Relaxed structures from a DFT study of interstitial Ga inside the layer in free-standing monolayer GaTe

They can include metastable forms and reference structures, such as a clean host or a free molecule. Learned potentials proposed many of the starting structures, and made any amorphous part.

A slab (Ga73Te72, net moment 1 μB), relaxed in r2SCAN+rVV10:
145
Lattice="24.3866 0 0 -12.1933 21.1194 0 0 0 21" pbc="T T F"
Te 10.063 19.885 7.946
Te 8.145 2.347 8.011
Te 12.202 2.344 8.032
Te 20.316 2.339 8.037
Te -0.011 2.376 8.031
Te 16.256 2.35 8.016
Te -2.029 5.869 8.015
Te 2.027 5.931 7.979
Te 6.11 5.871 8.012
Te 10.161 5.861 8.021
Te 14.233 5.862 8.021
Te 18.285 5.862 8.017
Te -4.067 9.392 8.018
Te -0.004 9.398 8.036
Te 4.073 9.405 8.018
Te 8.135 9.387 8.033
Te 12.197 9.387 8.021
Te 16.26 9.382 8.033
Te -6.088 12.894 8.019
Te -2.033 12.901 8.014
Te 2.038 12.902 8.021
Te 6.092 12.899 8.014
Te 10.168 12.896 8.018
Te 14.223 12.897 8.018
Te -8.12 16.419 8.014
Te -4.051 16.409 8.037
Te 0.004 16.425 8.021
Te 4.063 16.42 8.034
Te 8.119 16.413 8.022
Te 12.189 16.416 8.037
Te -10.136 19.916 8.042
Te -6.035 19.9 7.977
Te -2.006 19.936 8.019
Te 2.028 19.938 8.013
Te 6.085 19.937 8.022
Te 4.087 2.353 8.073
Ga 12.063 21.044 9.227
Ga 16.245 0.001 9.284
Ga 6.149 3.544 9.287
Ga 10.172 3.521 9.286
Ga 14.234 3.522 9.287
Ga 18.276 3.524 9.286
Ga 22.331 3.54 9.287
Ga 2.031 3.634 9.254
Ga 8.14 7.04 9.285
Ga 12.199 7.038 9.284
Ga 16.259 7.034 9.287
Ga 20.316 7.044 9.283
Ga -0.014 7.054 9.284
Ga 4.08 7.059 9.28
Ga -6.094 10.555 9.287
Ga -2.045 10.567 9.287
Ga 2.039 10.565 9.287
Ga 6.103 10.567 9.287
Ga 10.172 10.557 9.287
Ga 14.225 10.556 9.287
Ga -4.059 14.057 9.288
Ga 0 14.075 9.284
Ga 4.068 14.07 9.287
Ga 8.127 14.062 9.285
Ga 12.195 14.058 9.287
Ga 16.262 14.065 9.284
Ga -6.086 17.572 9.285
Ga -2.018 17.595 9.287
Ga 2.03 17.6 9.287
Ga 6.095 17.593 9.287
Ga 10.141 17.578 9.284
Ga 14.236 17.558 9.289
Ga -8.017 21.053 9.255
Ga -4.033 21.115 9.28
Ga 0.015 21.115 9.287
Ga 8.104 21.105 9.284
Ga 1.973 1.123 10.503
Ga 16.245 0.001 11.717
Ga 6.149 3.544 11.709
Ga 10.172 3.521 11.714
Ga 14.234 3.522 11.714
Ga 18.276 3.524 11.714
Ga 22.331 3.54 11.71
Ga 2.031 3.636 11.741
Ga 8.14 7.04 11.713
Ga 12.199 7.038 11.716
Ga 16.26 7.034 11.714
Ga 20.316 7.044 11.718
Ga -0.014 7.054 11.714
Ga 4.081 7.06 11.718
Ga -6.094 10.555 11.714
Ga -2.045 10.567 11.714
Ga 2.039 10.565 11.713
Ga 6.104 10.567 11.713
Ga 10.172 10.557 11.714
Ga 14.225 10.556 11.715
Ga -4.059 14.057 11.714
Ga 0 14.075 11.717
Ga 4.068 14.07 11.714
Ga 8.127 14.062 11.717
Ga 12.195 14.058 11.715
Ga 16.262 14.065 11.719
Ga -6.086 17.572 11.716
Ga -2.018 17.595 11.714
Ga 2.03 17.6 11.714
Ga 6.095 17.593 11.714
Ga 10.142 17.578 11.716
Ga 14.237 17.558 11.712
Ga -8.016 21.053 11.743
Ga -4.033 21.115 11.718
Ga 0.015 21.115 11.713
Ga 8.104 21.105 11.716
Ga 12.061 21.044 11.771
Te 4.087 2.354 12.923
Te 8.144 2.348 12.987
Te 12.201 2.344 12.967
Te 20.316 2.34 12.962
Te -0.01 2.376 12.965
Te 16.256 2.35 12.984
Te -2.029 5.869 12.984
Te 2.028 5.932 13.019
Te 6.11 5.87 12.986
Te 10.161 5.861 12.979
Te 14.233 5.862 12.979
Te 18.285 5.862 12.983
Te -4.067 9.392 12.983
Te -0.004 9.397 12.964
Te 4.073 9.404 12.981
Te 8.134 9.386 12.967
Te 12.197 9.387 12.98
Te 16.26 9.382 12.969
Te -6.088 12.894 12.983
Te -2.032 12.901 12.987
Te 2.038 12.902 12.979
Te 6.092 12.899 12.987
Te 10.168 12.896 12.984
Te 14.223 12.897 12.984
Te -8.121 16.42 12.988
Te -4.051 16.41 12.965
Te 0.004 16.425 12.981
Te 4.063 16.42 12.967
Te 8.119 16.413 12.98
Te 12.189 16.416 12.964
Te -10.136 19.917 12.956
Te -6.034 19.9 13.023
Te -2.006 19.937 12.981
Te 2.028 19.939 12.988
Te 6.085 19.937 12.979
Te 10.063 19.886 13.054

A slab (Ga73Te72, charge +1), relaxed in HSE06:
145
Lattice="24.5458 0 0 -12.2729 21.2573 0 0 0 21" pbc="T T F"
Te 8.194 2.359 8.014
Te 12.277 2.363 8.016
Te 16.359 2.363 8.016
Te 20.442 2.359 8.014
Te -2.05 5.917 8.014
Te 6.141 5.916 8.014
Te 10.23 5.906 8.018
Te 14.318 5.906 8.016
Te 18.406 5.906 8.018
Te 2.045 5.994 7.976
Te 12.274 9.446 8.016
Te 16.362 9.447 8.016
Te -4.094 9.451 8.016
Te -0.007 9.466 8.018
Te 4.098 9.466 8.018
Te 8.185 9.45 8.017
Te -6.135 12.986 8.016
Te -2.043 12.991 8.012
Te 2.046 12.994 8.017
Te 6.135 12.991 8.012
Te 10.227 12.986 8.016
Te 14.319 12.987 8.018
Te -8.174 16.524 8.013
Te -4.078 16.517 8.018
Te 0.004 16.531 8.017
Te 4.088 16.531 8.017
Te 8.169 16.518 8.018
Te 12.265 16.524 8.013
Te -6.058 20.03 7.975
Te 10.15 20.032 7.975
Te -2.025 20.072 8.018
Te 2.046 20.074 8.012
Te 6.117 20.073 8.018
Te -0.011 2.368 8.067
Te 4.101 2.367 8.068
Te -10.228 20.065 8.069
Ga 2.044 3.688 9.239
Ga -8.054 21.183 9.238
Ga 12.145 21.186 9.24
Ga 8.222 0.001 9.272
Ga 12.289 0.004 9.273
Ga 16.348 0.005 9.273
Ga 20.416 0.002 9.272
Ga 10.241 3.548 9.273
Ga 14.318 3.549 9.273
Ga 18.395 3.548 9.273
Ga 6.18 3.568 9.275
Ga 22.456 3.568 9.275
Ga -0.021 7.118 9.272
Ga 4.112 7.117 9.272
Ga 8.194 7.095 9.273
Ga 12.277 7.088 9.273
Ga 16.359 7.088 9.273
Ga 20.442 7.095 9.273
Ga -2.057 10.639 9.274
Ga 2.046 10.639 9.274
Ga 6.148 10.639 9.273
Ga 10.233 10.625 9.273
Ga 14.318 10.623 9.273
Ga 18.404 10.625 9.273
Ga -4.087 14.155 9.273
Ga -0.001 14.17 9.273
Ga 4.092 14.171 9.273
Ga 8.179 14.156 9.273
Ga 12.271 14.156 9.272
Ga 16.366 14.156 9.273
Ga -6.119 17.679 9.272
Ga -2.036 17.708 9.273
Ga 2.046 17.715 9.273
Ga 6.127 17.709 9.273
Ga 10.21 17.68 9.272
Ga 14.319 17.663 9.276
Ga 2.05 1.177 10.503
Ga 8.222 0.001 11.727
Ga 12.289 0.004 11.725
Ga 16.348 0.004 11.725
Ga 20.416 0.002 11.727
Ga 10.241 3.548 11.726
Ga 14.318 3.549 11.726
Ga 18.395 3.548 11.726
Ga 6.18 3.568 11.722
Ga 22.456 3.568 11.723
Ga -0.022 7.118 11.727
Ga 4.112 7.118 11.727
Ga 8.194 7.094 11.727
Ga 12.277 7.088 11.726
Ga 16.359 7.088 11.726
Ga 20.443 7.095 11.727
Ga -2.057 10.639 11.725
Ga 2.046 10.639 11.726
Ga 6.149 10.639 11.725
Ga 10.233 10.625 11.726
Ga 14.318 10.623 11.726
Ga 18.404 10.625 11.726
Ga -4.087 14.155 11.725
Ga -0.001 14.17 11.726
Ga 4.092 14.171 11.726
Ga 8.179 14.155 11.725
Ga 12.271 14.156 11.726
Ga 16.366 14.156 11.726
Ga -6.118 17.678 11.727
Ga -2.036 17.708 11.725
Ga 2.046 17.715 11.726
Ga 6.127 17.709 11.725
Ga 10.21 17.68 11.727
Ga 14.318 17.663 11.723
Ga 2.044 3.691 11.758
Ga -8.051 21.182 11.759
Ga 12.144 21.185 11.76
Te -0.011 2.368 12.931
Te 4.101 2.367 12.93
Te -10.227 20.065 12.929
Te 8.194 2.359 12.985
Te 12.277 2.363 12.982
Te 16.359 2.363 12.982
Te 20.442 2.359 12.985
Te -2.05 5.916 12.985
Te 6.14 5.916 12.985
Te 10.23 5.906 12.982
Te 14.318 5.906 12.983
Te 18.406 5.906 12.981
Te 2.045 5.995 13.024
Te 12.274 9.447 12.983
Te 16.362 9.447 12.983
Te -4.095 9.451 12.983
Te -0.007 9.466 12.981
Te 4.098 9.466 12.981
Te 8.185 9.45 12.983
Te -6.135 12.986 12.982
Te -2.043 12.991 12.987
Te 2.046 12.994 12.982
Te 6.135 12.991 12.987
Te 10.227 12.986 12.982
Te 14.319 12.987 12.981
Te -8.174 16.524 12.986
Te -4.077 16.517 12.981
Te 0.004 16.531 12.982
Te 4.088 16.531 12.981
Te 8.169 16.518 12.98
Te 12.265 16.524 12.985
Te -6.056 20.03 13.024
Te 10.148 20.031 13.025
Te -2.025 20.072 12.981
Te 2.046 20.074 12.987
Te 6.116 20.073 12.98

A slab (Ga73Te72, net moment 1 μB), relaxed in HSE06:
145
Lattice="24.5458 0 0 -12.2729 21.2573 0 0 0 21" pbc="T T F"
Te -2.046 6.238 7.79
Te -4.124 9.52 8.113
Te 0.033 9.52 8.114
Te 4.095 9.45 8.142
Te 16.36 9.45 8.141
Te -6.149 13.022 8.143
Te -2.045 13.03 8.135
Te 2.058 13.022 8.143
Te 4.078 2.354 8.179
Te 8.18 2.359 8.163
Te 12.275 2.359 8.163
Te 16.378 2.354 8.179
Te 2.037 5.887 8.159
Te 6.133 5.899 8.153
Te 10.228 5.901 8.159
Te 14.323 5.899 8.153
Te 18.419 5.887 8.16
Te 8.184 9.442 8.157
Te 12.272 9.442 8.157
Te 6.137 12.987 8.167
Te 10.228 12.986 8.171
Te 14.318 12.987 8.167
Te -8.181 16.534 8.176
Te -4.094 16.55 8.163
Te 0.003 16.55 8.164
Te 4.09 16.534 8.175
Te 8.178 16.524 8.193
Te 12.278 16.524 8.193
Te 10.228 20.04 8.247
Te -10.185 20.052 8.159
Te -6.134 20.08 8.183
Te -2.045 20.082 8.164
Te 2.043 20.081 8.183
Te 6.094 20.052 8.159
Te -0.056 2.363 8.304
Te 20.51 2.364 8.3
Ga -4.05 7.136 9.304
Ga -0.041 7.135 9.304
Ga 4.102 0.002 9.443
Ga 8.19 0.004 9.424
Ga 12.265 0.005 9.424
Ga 16.353 0.002 9.444
Ga 6.133 3.541 9.415
Ga 10.228 3.541 9.412
Ga 14.322 3.541 9.415
Ga -2.048 4.033 9.404
Ga 4.084 7.088 9.395
Ga 8.178 7.079 9.407
Ga 12.277 7.079 9.407
Ga 16.371 7.088 9.394
Ga 6.136 10.619 9.408
Ga 10.228 10.619 9.415
Ga 14.319 10.619 9.408
Ga -6.156 10.664 9.391
Ga -2.045 10.657 9.357
Ga 2.065 10.664 9.392
Ga -8.184 14.172 9.421
Ga -4.096 14.184 9.403
Ga 0.005 14.183 9.403
Ga 4.094 14.172 9.421
Ga 8.179 14.154 9.429
Ga 12.276 14.154 9.429
Ga -10.216 17.702 9.443
Ga -6.136 17.716 9.428
Ga -2.045 17.722 9.418
Ga 2.045 17.716 9.428
Ga 6.126 17.701 9.443
Ga 2.045 3.541 9.452
Ga 18.412 3.539 9.452
Ga 10.228 17.664 9.467
Ga -12.203 21.159 9.481
Ga 8.111 21.162 9.479
Ga 22.504 1.45 10.599
Ga -4.058 7.081 11.774
Ga -0.033 7.081 11.774
Ga 4.089 7.088 11.846
Ga 16.367 7.088 11.845
Ga -2.045 10.64 11.807
Ga 2.058 10.637 11.841
Ga 18.398 10.637 11.84
Ga 8.191 0.002 11.875
Ga 12.265 0.002 11.875
Ga 2.062 3.534 11.899
Ga 6.143 3.538 11.868
Ga 10.228 3.541 11.864
Ga 14.313 3.538 11.869
Ga 18.396 3.533 11.899
Ga 8.178 7.079 11.86
Ga 12.277 7.079 11.86
Ga 6.133 10.615 11.86
Ga 10.228 10.616 11.867
Ga 14.322 10.615 11.86
Ga 8.176 14.147 11.881
Ga 12.279 14.147 11.881
Ga -8.175 14.155 11.872
Ga -4.092 14.17 11.856
Ga 0.002 14.17 11.856
Ga 4.084 14.156 11.873
Ga -10.212 17.692 11.899
Ga -6.133 17.708 11.88
Ga -2.045 17.715 11.87
Ga 2.042 17.708 11.88
Ga 6.122 17.692 11.899
Ga 10.228 17.658 11.917
Ga -8.175 21.252 11.899
Ga 4.085 21.253 11.9
Ga -2.045 3.634 12
Ga -12.232 21.192 11.973
Ga 8.141 21.194 11.97
Te -4.086 9.44 13.043
Te -0.004 9.439 13.043
Te 4.113 2.362 13.144
Te 8.189 2.364 13.123
Te 12.267 2.365 13.123
Te 16.344 2.363 13.145
Te 2.014 5.933 13.072
Te 6.127 5.905 13.111
Te 10.228 5.903 13.112
Te 14.329 5.906 13.111
Te 18.442 5.933 13.072
Te 4.086 9.441 13.108
Te 8.179 9.438 13.114
Te 12.276 9.437 13.114
Te 16.369 9.441 13.108
Te -6.127 12.983 13.119
Te -2.045 12.981 13.094
Te 2.037 12.983 13.119
Te 6.127 12.969 13.124
Te 10.228 12.972 13.129
Te 14.328 12.969 13.124
Te -8.166 16.507 13.136
Te -4.085 16.525 13.121
Te -0.005 16.525 13.121
Te 4.075 16.508 13.136
Te -6.121 20.071 13.131
Te -2.045 20.073 13.131
Te 2.031 20.071 13.131
Te 0.078 2.323 13.208
Te 20.379 2.324 13.21
Te -2.045 6.001 13.175
Te 8.165 16.497 13.151
Te 12.29 16.497 13.151
Te -10.168 20.025 13.198
Te 6.079 20.026 13.197
Te 10.227 20.01 13.184

A slab (Ga73Te72, charge -1), relaxed in r2SCAN+rVV10:
145
Lattice="24.3866 0 0 -12.1933 21.1194 0 0 0 21" pbc="T T F"
Te 0.001 2.392 7.915
Te -10.068 19.897 7.949
Te 10.067 19.897 7.945
Te -2.038 5.87 8.041
Te 2.038 5.87 8.042
Te 10.157 12.909 8.049
Te 14.23 12.91 8.049
Te 12.192 16.427 8.046
Te 4.098 2.333 8.074
Te 8.142 2.338 8.068
Te 12.194 2.344 8.06
Te 16.245 2.338 8.065
Te 20.29 2.333 8.074
Te 6.1 5.868 8.062
Te 10.162 5.866 8.063
Te 14.225 5.866 8.063
Te 18.286 5.869 8.06
Te -4.067 9.379 8.061
Te 0 9.373 8.065
Te 4.067 9.379 8.061
Te 8.13 9.387 8.06
Te 12.193 9.39 8.058
Te 16.256 9.388 8.06
Te -6.09 12.896 8.053
Te -2.03 12.896 8.056
Te 2.03 12.896 8.056
Te 6.09 12.896 8.051
Te -8.102 16.412 8.06
Te -4.062 16.42 8.072
Te -0.001 16.416 8.065
Te 4.06 16.419 8.068
Te 8.101 16.411 8.058
Te -2.026 19.94 8.062
Te 2.026 19.939 8.06
Te 6.084 19.949 8.072
Te -6.085 19.951 8.073
Ga 12.192 21.078 9.116
Ga 2.022 3.463 9.288
Ga 6.113 3.522 9.324
Ga 10.165 3.516 9.321
Ga 14.223 3.516 9.321
Ga 18.273 3.522 9.322
Ga 22.367 3.463 9.285
Ga -4.05 7.026 9.317
Ga 0 7.009 9.31
Ga 4.05 7.026 9.318
Ga 8.127 7.041 9.319
Ga 12.193 7.043 9.317
Ga 16.26 7.041 9.318
Ga -2.031 10.548 9.314
Ga 2.031 10.548 9.314
Ga -6.092 10.556 9.316
Ga 6.092 10.557 9.316
Ga 10.161 10.569 9.313
Ga 14.226 10.57 9.313
Ga -8.118 14.072 9.315
Ga -4.061 14.068 9.315
Ga 0 14.067 9.316
Ga 4.061 14.069 9.314
Ga 8.118 14.072 9.314
Ga 12.193 14.086 9.305
Ga -10.147 17.603 9.292
Ga -6.088 17.618 9.328
Ga -2.03 17.595 9.322
Ga 2.029 17.594 9.32
Ga 6.086 17.616 9.326
Ga 10.145 17.605 9.289
Ga -4.062 21.105 9.326
Ga 0.001 21.114 9.316
Ga 4.061 21.105 9.324
Ga 4.025 0.014 9.385
Ga 20.361 0.011 9.381
Ga 1.51 0.718 11.018
Ga 22.875 0.718 11.019
Ga 2.048 3.525 11.712
Ga 6.12 3.521 11.748
Ga 10.168 3.519 11.747
Ga 14.221 3.518 11.746
Ga 18.267 3.52 11.747
Ga 22.344 3.521 11.71
Ga -4.055 7.032 11.745
Ga 0.001 7.016 11.742
Ga 4.057 7.033 11.746
Ga 8.129 7.043 11.745
Ga 12.194 7.046 11.742
Ga 16.258 7.043 11.744
Ga -2.031 10.546 11.74
Ga 2.032 10.546 11.74
Ga -6.096 10.56 11.741
Ga 6.097 10.561 11.741
Ga 10.163 10.575 11.739
Ga 14.225 10.576 11.739
Ga -8.12 14.084 11.74
Ga -4.056 14.058 11.74
Ga 0.001 14.062 11.742
Ga 4.058 14.059 11.739
Ga 8.122 14.084 11.739
Ga 12.193 14.105 11.729
Ga -2.027 17.59 11.748
Ga 2.028 17.59 11.747
Ga -10.145 17.66 11.718
Ga 10.145 17.662 11.717
Ga 0.002 21.114 11.739
Ga -6.077 17.591 11.758
Ga 6.078 17.59 11.755
Ga -8.009 21.04 11.826
Ga 8.012 21.038 11.822
Ga -4.026 21.104 11.753
Ga 4.027 21.103 11.751
Te 0.003 2.306 12.944
Te 4.097 2.344 12.986
Te 8.149 2.34 13.007
Te 12.195 2.342 13.003
Te 16.24 2.339 13.007
Te 20.293 2.343 12.983
Te -2.036 5.877 13.021
Te 2.038 5.88 13.023
Te 6.104 5.871 13.004
Te 10.165 5.87 13.001
Te 14.223 5.869 13
Te 18.285 5.871 13.002
Te -4.069 9.383 12.998
Te 0.001 9.374 12.992
Te 4.071 9.385 12.999
Te 8.135 9.393 12.998
Te 12.194 9.395 12.995
Te 16.253 9.393 12.997
Te -6.094 12.901 13.003
Te -2.028 12.888 13.002
Te 2.03 12.888 13.001
Te 6.096 12.902 13.002
Te 10.165 12.921 12.993
Te 14.222 12.921 12.993
Te -8.133 16.427 12.983
Te -4.049 16.396 13.002
Te 0 16.407 13.002
Te 4.05 16.396 13.002
Te 8.133 16.427 12.982
Te 12.192 16.462 12.95
Te -2.001 19.935 13.01
Te 2.004 19.935 13.011
Te -10.133 19.954 12.994
Te 10.132 19.955 12.995
Te -5.964 19.895 13.085
Te 5.966 19.895 13.081

A slab (Ga73Te72, charge -2, net moment 1 μB), relaxed in r2SCAN+rVV10:
145
Lattice="24.3866 0 0 -12.1933 21.1194 0 0 0 21" pbc="T T F"
Te -9.861 19.804 7.42
Te -0.002 2.509 7.772
Te -8.088 16.359 7.908
Te -6.008 19.945 7.939
Te 8.147 2.345 7.953
Te 12.217 2.338 8.019
Te 4.058 2.354 7.97
Te 2.047 5.911 8.013
Te 6.103 5.881 7.989
Te 10.17 5.88 8.007
Te 14.232 5.862 8.047
Te 18.296 5.851 8.045
Te -4.063 9.363 8.01
Te 0.004 9.382 8.007
Te 4.067 9.399 7.997
Te 8.135 9.391 8.015
Te 12.187 9.385 8.014
Te 16.265 9.37 8.019
Te -6.083 12.879 8.006
Te -2.018 12.901 8.011
Te 2.045 12.912 8.043
Te 6.103 12.927 8.041
Te 10.149 12.919 8.037
Te 14.22 12.913 7.994
Te -4.019 16.399 7.956
Te 0.024 16.416 8.012
Te -1.981 19.943 7.994
Te 2.07 19.95 8.04
Te 10.182 19.986 7.992
Te 16.276 2.333 8.052
Te -2.043 5.842 8.084
Te 4.088 16.436 8.06
Te 8.123 16.442 8.092
Te 12.14 16.454 8.098
Te 20.342 2.288 8.176
Te 6.169 19.964 8.196
Ga 0.45 0.119 8.874
Ga -10.113 17.714 9.102
Ga -8.169 21.027 9.065
Ga 8.17 0.003 9.226
Ga 1.99 3.523 9.212
Ga 6.107 3.509 9.213
Ga -8.12 14.08 9.24
Ga -4.057 14.077 9.249
Ga -6.085 17.572 9.176
Ga -2.019 17.59 9.249
Ga 16.27 0.004 9.34
Ga -1.959 3.466 9.326
Ga 10.161 3.516 9.254
Ga 14.239 3.507 9.298
Ga 18.291 3.514 9.347
Ga 0.004 7.048 9.281
Ga 8.131 7.043 9.262
Ga 12.191 7.048 9.28
Ga 16.269 7.037 9.295
Ga 20.311 7.042 9.304
Ga 4.081 7.063 9.26
Ga -6.086 10.543 9.274
Ga -2.032 10.55 9.275
Ga 2.035 10.551 9.276
Ga 6.095 10.567 9.279
Ga 10.161 10.569 9.281
Ga 14.226 10.569 9.269
Ga 0.001 14.081 9.279
Ga 4.076 14.09 9.306
Ga 8.127 14.102 9.316
Ga 12.2 14.082 9.28
Ga 2.041 17.597 9.304
Ga 0.027 21.113 9.28
Ga 6.108 17.581 9.375
Ga 10.155 17.715 9.408
Ga 8.278 21.065 9.467
Ga 12.186 19.504 10.498
Ga -8.274 21.065 11.52
Ga 8.107 0.004 11.646
Ga 6.093 3.509 11.637
Ga -6.111 17.584 11.61
Ga -10.161 17.715 11.568
Ga 1.955 3.472 11.666
Ga 10.145 3.512 11.691
Ga 14.223 3.511 11.73
Ga 0 7.049 11.706
Ga 4.064 7.042 11.683
Ga 8.123 7.037 11.691
Ga 12.183 7.048 11.706
Ga 16.26 7.043 11.724
Ga 20.293 7.064 11.727
Ga 2.028 10.546 11.707
Ga 6.082 10.547 11.714
Ga -6.098 10.563 11.703
Ga -2.038 10.555 11.712
Ga 10.157 10.567 11.712
Ga 14.224 10.572 11.705
Ga -8.139 14.101 11.666
Ga -4.071 14.089 11.678
Ga -0.012 14.081 11.706
Ga 4.061 14.078 11.734
Ga 8.109 14.083 11.742
Ga 12.19 14.082 11.7
Ga -2.044 17.593 11.679
Ga 2.016 17.594 11.739
Ga -0.023 21.113 11.707
Ga 16.208 0.002 11.76
Ga -1.994 3.517 11.774
Ga 18.277 3.514 11.777
Ga 6.082 17.57 11.805
Ga 10.111 17.722 11.881
Ga 8.172 21.027 11.923
Ga 23.924 0.122 12.118
Te 4.049 2.288 12.81
Te -6.172 19.966 12.8
Te 8.099 2.333 12.935
Te 2.039 5.848 12.918
Te 6.088 5.846 12.927
Te -6.107 12.923 12.931
Te -8.137 16.444 12.885
Te -4.084 16.435 12.923
Te 12.252 16.455 12.88
Te -2.073 19.945 12.934
Te 12.175 2.338 12.969
Te 16.228 2.344 13.033
Te 20.333 2.354 13.019
Te -2.051 5.907 12.96
Te 10.151 5.868 12.953
Te 14.212 5.875 12.964
Te 18.28 5.887 13.011
Te -4.08 9.4 12.988
Te 0.002 9.382 12.979
Te 4.05 9.363 12.976
Te 8.129 9.371 12.965
Te 12.187 9.385 12.97
Te 16.259 9.391 12.971
Te -2.048 12.918 12.955
Te 2.016 12.896 12.961
Te 6.081 12.885 12.989
Te 10.163 12.91 12.975
Te 14.233 12.925 12.957
Te -0.034 16.417 12.973
Te 4.024 16.399 13.028
Te 1.978 19.948 13.004
Te 6.004 19.94 13.036
Te -10.187 19.982 12.98
Te 8.078 16.361 13.076
Te -0.01 2.511 13.22
Te 9.856 19.81 13.58

A slab (Ga73Te72, charge -2, net moment 1 μB), relaxed in r2SCAN+rVV10:
145
Lattice="24.3866 0 0 -12.1933 21.1194 0 0 0 21" pbc="T T F"
Te -9.861 19.8 7.422
Te -0.003 2.502 7.778
Te -8.087 16.356 7.909
Te -6.007 19.942 7.941
Te 8.147 2.342 7.955
Te 12.218 2.336 8.021
Te 4.057 2.351 7.971
Te 18.296 5.848 8.049
Te 2.046 5.908 8.016
Te 6.103 5.879 7.992
Te 10.171 5.878 8.01
Te -4.063 9.36 8.014
Te 0.005 9.379 8.01
Te 4.067 9.397 8
Te 8.135 9.389 8.018
Te 12.187 9.382 8.018
Te 16.265 9.368 8.022
Te -6.083 12.876 8.01
Te -2.017 12.899 8.014
Te 2.045 12.911 8.046
Te 6.103 12.925 8.043
Te 10.15 12.918 8.04
Te 14.22 12.912 7.998
Te -4.018 16.397 7.96
Te 0.024 16.414 8.015
Te -1.98 19.941 7.996
Te 2.071 19.948 8.043
Te 10.186 19.985 7.997
Te 16.277 2.331 8.055
Te -2.043 5.839 8.087
Te 14.232 5.86 8.051
Te 4.088 16.434 8.063
Te 8.124 16.44 8.095
Te 12.139 16.454 8.1
Te 20.343 2.285 8.179
Te 6.171 19.962 8.199
Ga 0.45 0.109 8.881
Ga -10.112 17.71 9.105
Ga -8.168 21.024 9.066
Ga 8.17 0.001 9.228
Ga 1.99 3.519 9.215
Ga 6.107 3.506 9.214
Ga -8.119 14.078 9.244
Ga -6.085 17.57 9.178
Ga 16.271 0.001 9.343
Ga -1.959 3.463 9.33
Ga 10.161 3.514 9.257
Ga 14.239 3.504 9.302
Ga 0.004 7.046 9.284
Ga 8.131 7.041 9.265
Ga 12.192 7.046 9.283
Ga 16.269 7.034 9.299
Ga 20.311 7.039 9.307
Ga 4.081 7.061 9.262
Ga -6.086 10.541 9.277
Ga -2.031 10.548 9.279
Ga 2.035 10.549 9.279
Ga 6.095 10.565 9.281
Ga 10.161 10.567 9.284
Ga 14.226 10.567 9.272
Ga -4.056 14.075 9.253
Ga 0.002 14.079 9.283
Ga 4.077 14.088 9.309
Ga 8.127 14.099 9.318
Ga 12.2 14.083 9.283
Ga -2.019 17.588 9.251
Ga 2.042 17.596 9.307
Ga 0.028 21.111 9.282
Ga 18.292 3.512 9.35
Ga 6.108 17.579 9.377
Ga 10.156 17.714 9.41
Ga 8.281 21.063 9.471
Ga 12.198 19.492 10.507
Ga -8.273 21.063 11.521
Ga 8.107 0.001 11.648
Ga 6.092 3.507 11.639
Ga -6.111 17.582 11.613
Ga -10.159 17.708 11.572
Ga 1.955 3.469 11.668
Ga 10.145 3.51 11.694
Ga 14.222 3.508 11.733
Ga 0 7.047 11.709
Ga 4.064 7.04 11.685
Ga 8.123 7.034 11.693
Ga 12.183 7.046 11.709
Ga 16.26 7.041 11.727
Ga 20.293 7.062 11.73
Ga 2.029 10.544 11.71
Ga 6.083 10.545 11.716
Ga -6.098 10.561 11.707
Ga -2.038 10.553 11.716
Ga 10.158 10.564 11.715
Ga 14.224 10.57 11.709
Ga -8.138 14.099 11.669
Ga -4.07 14.087 11.681
Ga -0.011 14.079 11.709
Ga 4.062 14.076 11.737
Ga 8.109 14.08 11.743
Ga 12.192 14.082 11.703
Ga -2.044 17.591 11.682
Ga 2.017 17.592 11.743
Ga -0.023 21.111 11.71
Ga 16.208 0 11.763
Ga -1.994 3.516 11.778
Ga 18.277 3.512 11.78
Ga 6.083 17.568 11.808
Ga 10.116 17.719 11.884
Ga 8.171 21.026 11.926
Ga 23.917 0.123 12.107
Te 4.049 2.285 12.812
Te -6.172 19.964 12.802
Te 8.098 2.331 12.937
Te 2.039 5.846 12.921
Te 6.088 5.843 12.929
Te -6.106 12.92 12.933
Te -8.134 16.44 12.891
Te -4.083 16.433 12.926
Te 12.254 16.452 12.888
Te -2.073 19.943 12.937
Te 12.175 2.335 12.972
Te 16.228 2.342 13.036
Te 20.334 2.353 13.024
Te -2.051 5.906 12.963
Te 10.151 5.866 12.957
Te 14.212 5.872 12.967
Te 18.28 5.885 13.014
Te -4.08 9.398 12.992
Te 0.003 9.38 12.983
Te 4.05 9.361 12.978
Te 8.13 9.369 12.968
Te 12.187 9.383 12.973
Te 16.259 9.389 12.975
Te -2.047 12.916 12.959
Te 2.017 12.894 12.963
Te 6.082 12.883 12.992
Te 10.164 12.908 12.977
Te 14.234 12.923 12.96
Te -0.034 16.415 12.976
Te 4.025 16.397 13.031
Te 1.978 19.946 13.007
Te 6.004 19.938 13.039
Te -10.191 19.982 12.977
Te 8.081 16.359 13.076
Te -0.01 2.507 13.221
Te 9.857 19.807 13.578
